Relaxed structures: F-43m ZnSe(110) on Pnnm InS(010)

4 cells of ZnSe(110) on 5 of InS(010), with [1-10] along [001]; the film is strained by −0.6% and −0.9% in the plane and +0.6% along its normal. The learned potential PET-MAD placed the film on the substrate, for up to three pairs of terminations. DFT then relaxed up to 6 Å on each side of the interface, with the rest of the substrate held and the rest of the film rigid, and the same atoms of each slab alone.

The interface (50 In, 50 S, 40 Se and 40 Zn atoms), relaxed in r2SCAN+rVV10:
180
Lattice="3.9544 0 0 0 22.4384 0 0 0 60.48" pbc="T T F"
S 1.962 1.84 7.452
S 1.962 6.327 7.452
S 1.962 10.815 7.452
S 1.962 15.303 7.452
S 1.962 19.79 7.452
In 3.935 0.785 8.436
In 3.935 5.273 8.436
In 3.935 9.761 8.436
In 3.935 14.248 8.436
In 3.935 18.736 8.436
In 0.001 3.924 10.863
In 0.001 8.412 10.863
In 0.001 12.9 10.863
In 0.001 17.387 10.863
In 0.001 21.875 10.863
S 1.977 2.329 11.199
S 1.977 6.816 11.199
S 1.977 11.304 11.199
S 1.977 15.792 11.199
S 1.977 20.279 11.199
S 0 0.085 13.295
S 0 4.572 13.295
S 0 9.06 13.295
S 0 13.548 13.295
S 0 18.035 13.295
In 1.977 1.684 13.656
In 1.977 6.171 13.656
In 1.977 10.659 13.656
In 1.977 15.147 13.656
In 1.977 19.634 13.656
In 1.977 2.804 16.206
In 1.977 7.292 16.206
In 1.977 11.779 16.206
In 1.977 16.267 16.206
In 1.977 20.755 16.206
S 0 4.403 16.567
S 0 8.891 16.567
S 0 13.378 16.567
S 0 17.866 16.567
S 0 22.354 16.567
S 1.977 2.159 18.645
S 1.977 6.647 18.645
S 1.977 11.135 18.645
S 1.977 15.622 18.645
S 1.977 20.11 18.645
In 0 0.56 19.006
In 0 5.048 19.006
In 0 9.535 19.006
In 0 14.023 19.006
In 0 18.511 19.006
In 0 3.928 21.556
In 0 8.415 21.556
In 0 12.903 21.556
In 0 17.391 21.556
In 0 21.878 21.556
S 1.977 2.328 21.917
S 1.977 6.816 21.917
S 1.977 11.304 21.917
S 1.977 15.792 21.917
S 1.977 20.279 21.917
S 0 0.085 23.995
S 0 4.572 23.995
S 0 9.06 23.995
S 0 13.548 23.995
S 0 18.035 23.995
In 1.977 1.684 24.356
In 1.977 6.171 24.356
In 1.977 10.659 24.356
In 1.977 15.147 24.356
In 1.977 19.634 24.356
In 1.977 2.804 26.906
In 1.977 7.292 26.906
In 1.977 11.779 26.906
In 1.977 16.267 26.906
In 1.977 20.755 26.906
S 0 4.403 27.267
S 0 8.891 27.267
S 0 13.378 27.267
S 0 17.866 27.267
S 0 22.354 27.267
S 2.033 2.282 29.315
S 1.928 20.185 29.324
S 2.001 6.543 29.375
S 1.98 11.038 29.382
S 1.969 15.665 29.379
In 0.124 0.676 29.544
In 0.036 4.906 29.742
In 3.945 14.085 29.747
In 3.901 18.61 29.726
In 0.004 9.424 29.788
In 3.39 22.264 31.937
In 0.05 3.45 32.196
In 0.007 7.932 32.296
In 3.904 12.981 32.368
In 3.868 18.22 32.535
S 1.474 20.917 32.679
S 2.09 1.896 32.764
S 1.989 6.357 32.769
S 1.926 11.457 32.752
S 1.875 16.715 32.877
Zn 2.032 5.256 34.833
Se 3.914 8.99 34.786
Zn 1.934 10.42 34.789
Se 3.855 14.281 34.768
Se 0.057 3.834 34.87
Zn 1.874 15.717 34.905
Se 3.665 19.573 35.002
Zn 1.688 20.992 34.988
Zn 3.871 1.945 36.545
Se 1.872 0.429 36.581
Zn 3.924 7.651 36.847
Zn 3.875 13.004 36.826
Se 1.899 11.635 36.871
Se 1.947 6.291 36.987
Se 1.824 17.03 36.951
Zn 3.8 18.408 37.069
Se 3.867 3.188 38.731
Zn 1.873 21.557 38.727
Zn 1.894 4.639 38.809
Se 3.845 14.371 38.849
Se 3.849 20.092 38.831
Se 3.886 8.918 38.905
Zn 1.908 10.278 38.868
Zn 1.865 15.735 38.953
Se 1.884 0.425 40.841
Zn 3.861 1.841 40.841
Se 1.884 6.035 40.841
Zn 3.861 7.451 40.841
Se 1.884 11.644 40.841
Zn 3.861 13.06 40.841
Se 1.884 17.254 40.841
Zn 3.861 18.67 40.841
Se 3.861 3.23 42.849
Zn 1.884 4.646 42.849
Se 3.861 8.84 42.849
Zn 1.884 10.255 42.849
Se 3.861 14.449 42.849
Zn 1.884 15.865 42.849
Se 3.861 20.059 42.849
Zn 1.884 21.474 42.849
Se 1.884 0.425 44.856
Zn 3.861 1.841 44.856
Se 1.884 6.035 44.856
Zn 3.861 7.451 44.856
Se 1.884 11.644 44.856
Zn 3.861 13.06 44.856
Se 1.884 17.254 44.856
Zn 3.861 18.67 44.856
Se 3.861 3.23 46.863
Zn 1.884 4.646 46.863
Se 3.861 8.84 46.863
Zn 1.884 10.255 46.863
Se 3.861 14.449 46.863
Zn 1.884 15.865 46.863
Se 3.861 20.059 46.863
Zn 1.884 21.474 46.863
Zn 3.863 1.83 48.842
Zn 3.863 7.44 48.842
Zn 3.863 13.049 48.842
Zn 3.863 18.659 48.842
Se 1.884 0.405 48.889
Se 1.884 6.015 48.889
Se 1.884 11.625 48.889
Se 1.884 17.234 48.889
Se 3.861 3.234 50.848
Se 3.861 8.843 50.848
Se 3.861 14.453 50.848
Se 3.861 20.062 50.848
Zn 1.885 4.661 50.957
Zn 1.885 10.271 50.957
Zn 1.885 15.88 50.957
Zn 1.885 21.49 50.957
Zn 3.857 1.43 52.405
Zn 3.857 7.039 52.405
Zn 3.857 12.649 52.405
Zn 3.857 18.259 52.405
Se 1.882 0.294 53.045
Se 1.882 5.904 53.045
Se 1.882 11.513 53.045
Se 1.882 17.123 53.045

The strained slab of F-43m ZnSe(110) alone (40 Se and 40 Zn atoms), relaxed in r2SCAN+rVV10:
80
Lattice="3.9544 0 0 0 22.4384 0 0 0 32" pbc="T T F"
Se 3.857 3.094 6.808
Se 3.857 8.703 6.806
Se 3.856 14.313 6.806
Se 3.858 19.921 6.806
Zn 1.879 4.228 7.448
Zn 1.878 9.839 7.448
Zn 1.878 15.447 7.447
Zn 1.879 21.056 7.447
Zn 3.862 1.851 8.896
Zn 3.862 7.461 8.895
Zn 3.862 13.071 8.895
Zn 3.862 18.679 8.895
Se 1.883 0.422 9.005
Se 1.883 6.033 9.005
Se 1.883 11.643 9.005
Se 1.883 17.251 9.005
Se 3.86 3.205 10.965
Zn 1.885 4.63 11.011
Se 3.86 8.815 10.966
Zn 1.885 10.239 11.011
Se 3.86 14.424 10.965
Zn 1.884 15.848 11.011
Se 3.861 20.033 10.965
Zn 1.885 21.458 11.012
Se 1.883 0.422 12.991
Zn 3.86 1.838 12.991
Se 1.883 6.032 12.991
Zn 3.86 7.448 12.991
Se 1.883 11.642 12.991
Zn 3.86 13.057 12.991
Se 1.883 17.251 12.991
Zn 3.86 18.667 12.991
Se 3.86 3.227 14.998
Zn 1.883 4.643 14.998
Se 3.86 8.837 14.998
Zn 1.883 10.253 14.998
Se 3.86 14.447 14.998
Zn 1.883 15.862 14.998
Se 3.86 20.056 14.998
Zn 1.883 21.472 14.998
Se 1.883 0.422 17.005
Zn 3.86 1.838 17.005
Se 1.883 6.032 17.005
Zn 3.86 7.448 17.005
Se 1.883 11.642 17.005
Zn 3.86 13.057 17.005
Se 1.883 17.251 17.005
Zn 3.86 18.667 17.005
Se 3.86 3.227 19.013
Zn 1.883 4.643 19.013
Se 3.86 8.837 19.013
Zn 1.883 10.253 19.013
Se 3.86 14.447 19.013
Zn 1.883 15.862 19.013
Se 3.86 20.056 19.013
Zn 1.883 21.472 19.013
Se 1.883 0.403 21.038
Zn 3.862 1.827 20.991
Se 1.883 6.012 21.038
Zn 3.862 7.437 20.991
Se 1.883 11.622 21.038
Zn 3.862 13.047 20.991
Se 1.883 17.232 21.038
Zn 3.862 18.656 20.991
Se 3.86 3.231 22.998
Se 3.86 8.841 22.998
Se 3.86 14.45 22.998
Se 3.86 20.06 22.998
Zn 1.884 4.659 23.107
Zn 1.884 10.268 23.107
Zn 1.884 15.878 23.107
Zn 1.884 21.487 23.107
Zn 3.857 1.427 24.554
Zn 3.857 7.037 24.554
Zn 3.857 12.646 24.554
Zn 3.857 18.256 24.554
Se 1.881 0.291 25.194
Se 1.881 5.901 25.194
Se 1.881 11.511 25.194
Se 1.881 17.12 25.194
